Relaxed point defects in CoRh3 (Pm-3m)

Each is one defect in a periodic cell, named by the atoms that it adds and removes. Nearby atoms may have rearranged, and its site needn't be the most stable one. Unless it was free, the lattice is the bulk crystal's, which may come from another functional.

One interstitial H atom (Co8HRh24, net moment 28.9 μB), relaxed in r2SCAN with the lattice free:
33
Lattice="7.5169 0 0 7.5169 7.5169 0 7.5169 0 7.5263" pbc="T T T"
Rh 3.743 1.825 1.876
Rh 7.502 1.854 1.876
Rh 5.66 3.741 1.876
Rh 9.343 3.741 1.876
H 11.26 3.741 1.876
Rh 15.019 5.629 1.876
Rh 11.26 5.658 1.876
Rh 13.148 7.5 1.876
Rh 16.889 7.5 1.876
Rh 5.632 1.853 3.763
Rh 9.372 1.853 3.763
Co 7.502 3.741 3.759
Co 11.26 3.741 3.802
Rh 13.149 5.63 3.763
Rh 16.888 5.63 3.763
Co 11.26 7.5 3.759
Co 15.019 7.5 3.756
Rh 7.502 1.858 5.639
Rh 11.26 1.852 5.639
Rh 13.149 3.741 5.639
Rh 16.888 3.741 5.639
Rh 15.019 5.625 5.639
Rh 18.777 5.631 5.639
Rh 13.144 7.5 5.639
Rh 16.893 7.5 5.639
Rh 9.372 1.853 7.515
Rh 13.149 1.853 7.515
Co 11.26 3.741 7.476
Co 15.019 3.741 7.519
Rh 13.149 5.63 7.515
Rh 16.888 5.63 7.515
Co 15.019 7.5 7.522
Co 18.777 7.5 7.519
